Relaxed structures: Fm-3m Co2MnSn(100) on Fm-3m Co2MnGa(100)

1 cell of Co2MnSn(100) on 1 of Co2MnGa(100), with [01-1] along [011]; the film is strained by −4.6% and −4.6% in the plane and +5.1% along its normal. The learned potential PET-MAD placed the film on the substrate, for up to three pairs of terminations. DFT then relaxed up to 6 Å on each side of the interface, with the rest of the substrate held and the rest of the film rigid, and the same atoms of each slab alone.

The interface (18 Co, 5 Ga, 9 Mn and 4 Sn atoms), relaxed in r2SCAN+rVV10:
36
Lattice="4.0022 0 0 0 4.0022 0 0 0 38.4" pbc="T T F"
Co 2.001 0 6.672
Co 0 2.001 6.672
Mn 0 0 8.087
Ga 2.001 2.001 8.087
Co 2.001 0 9.502
Co 0 2.001 9.502
Ga 0 0 10.917
Mn 2.001 2.001 10.917
Co 2.001 0 12.332
Co 0 2.001 12.332
Mn 0 0 13.747
Ga 2.001 2.001 13.747
Co 2.001 0 15.158
Co 0 2.001 15.158
Ga 0 0 16.57
Mn 2.001 2.001 16.573
Co 2.002 0 17.981
Co 0.001 2.002 17.981
Mn 0.001 0.001 19.385
Ga 2.002 2.002 19.403
Co 2.002 0.001 20.802
Co 0.001 2.002 20.802
Sn 0.001 0.001 22.38
Mn 2.002 2.002 22.353
Co 2.002 0.001 23.943
Co 0.002 2.002 23.943
Mn 0.002 0.001 25.507
Sn 2.003 2.002 25.504
Co 2.003 0.001 27.08
Co 0.002 2.002 27.08
Sn 0.002 0.001 28.64
Mn 2.003 2.002 28.64
Co 2.003 0.001 30.199
Co 0.002 2.002 30.199
Mn 0.002 0.001 31.759
Sn 2.003 2.002 31.759

The strained slab of Fm-3m Co2MnSn(100) alone (8 Co, 4 Mn and 4 Sn atoms), relaxed in r2SCAN+rVV10:
16
Lattice="4.0022 0 0 0 4.0022 0 0 0 24" pbc="T T F"
Co 2.003 0.002 6.364
Co 0.003 2.002 6.364
Sn 0.002 0.001 8.047
Mn 2.003 2.002 8.098
Co 2.003 0.001 9.64
Co 0.002 2.002 9.64
Mn 0.002 0.001 11.214
Sn 2.003 2.002 11.214
Co 2.003 0.001 12.78
Co 0.002 2.002 12.78
Sn 0.002 0.001 14.339
Mn 2.003 2.002 14.339
Co 2.003 0.001 15.899
Co 0.002 2.002 15.899
Mn 0.002 0.001 17.459
Sn 2.003 2.002 17.459

The interface (18 Co, 5 Ga, 9 Mn and 4 Sn atoms), relaxed in r2SCAN+rVV10:
36
Lattice="4.0022 0 0 0 4.0022 0 0 0 38.4" pbc="T T F"
Ga 0 0 6.704
Mn 2.001 2.001 6.704
Co 2.001 0 8.119
Co 0 2.001 8.119
Mn 0 0 9.534
Ga 2.001 2.001 9.534
Co 2.001 0 10.949
Co 0 2.001 10.949
Ga 0 0 12.364
Mn 2.001 2.001 12.364
Co 2.001 0 13.779
Co 0 2.001 13.779
Mn 0 0 15.184
Ga 2.001 2.001 15.182
Co 2.001 0 16.604
Co 0 2.001 16.604
Ga 0 0 17.99
Mn 2.001 2.001 17.994
Co 2.001 0 19.541
Co 0 2.001 19.547
Co 0 0 20.8
Co 2.001 2.001 20.823
Mn 2.002 0 22.513
Sn 0 2.001 22.53
Co 0.001 0 24.081
Co 2.002 2.001 24.08
Sn 2.002 0 25.662
Mn 0.001 2.001 25.665
Co 0.001 0 27.232
Co 2.002 2.001 27.232
Mn 2.002 0 28.791
Sn 0.001 2.001 28.791
Co 0.001 0 30.351
Co 2.002 2.001 30.351
Sn 2.002 0 31.91
Mn 0.001 2.001 31.91

The interface (18 Co, 5 Ga, 9 Mn and 4 Sn atoms), relaxed in r2SCAN+rVV10:
36
Lattice="4.0022 0 0 0 4.0022 0 0 0 38.4" pbc="T T F"
Ga 0 0 6.553
Mn 2.001 2.001 6.553
Co 2.001 0 7.968
Co 0 2.001 7.968
Mn 0 0 9.383
Ga 2.001 2.001 9.383
Co 2.001 0 10.798
Co 0 2.001 10.798
Ga 0 0 12.213
Mn 2.001 2.001 12.213
Co 2.001 0 13.628
Co 0 2.001 13.628
Mn 0 0.001 15.046
Ga 2.001 2.002 15.046
Co 2.002 0.002 16.469
Co 0.001 2.003 16.468
Ga 0.001 0.003 17.896
Mn 2.002 2.005 17.875
Co 2.003 0.005 19.308
Co 0.001 2.005 19.308
Mn 0.002 0.005 20.862
Sn 2.003 2.006 20.887
Co 2.003 0.006 22.455
Co 0.002 2.008 22.455
Sn 0.002 0.007 24.026
Mn 2.003 2.008 24.024
Co 2.003 0.007 25.599
Co 0.002 2.008 25.599
Mn 0.002 0.007 27.164
Sn 2.003 2.008 27.164
Co 2.003 0.007 28.724
Co 0.002 2.008 28.724
Sn 0.002 0.007 30.284
Mn 2.003 2.008 30.284
Co 2.003 0.007 31.843
Co 0.002 2.008 31.843

The strained slab of Fm-3m Co2MnSn(100) alone (8 Co, 4 Mn and 4 Sn atoms), relaxed in r2SCAN+rVV10:
16
Lattice="4.0022 0 0 0 4.0022 0 0 0 24" pbc="T T F"
Sn 2.002 2.004 6.388
Mn 0.001 0.002 6.592
Co 2.002 0.002 8.056
Co 0 2.003 8.056
Mn 2.002 2.003 9.636
Sn 0.001 0.002 9.662
Co 2.002 0.001 11.219
Co 0 2.002 11.219
Mn 0 0.001 12.78
Sn 2.001 2.002 12.78
Co 2.001 0.001 14.339
Co 0 2.002 14.339
Sn 0 0.001 15.899
Mn 2.001 2.002 15.899
Co 2.001 0.001 17.459
Co 0 2.002 17.459
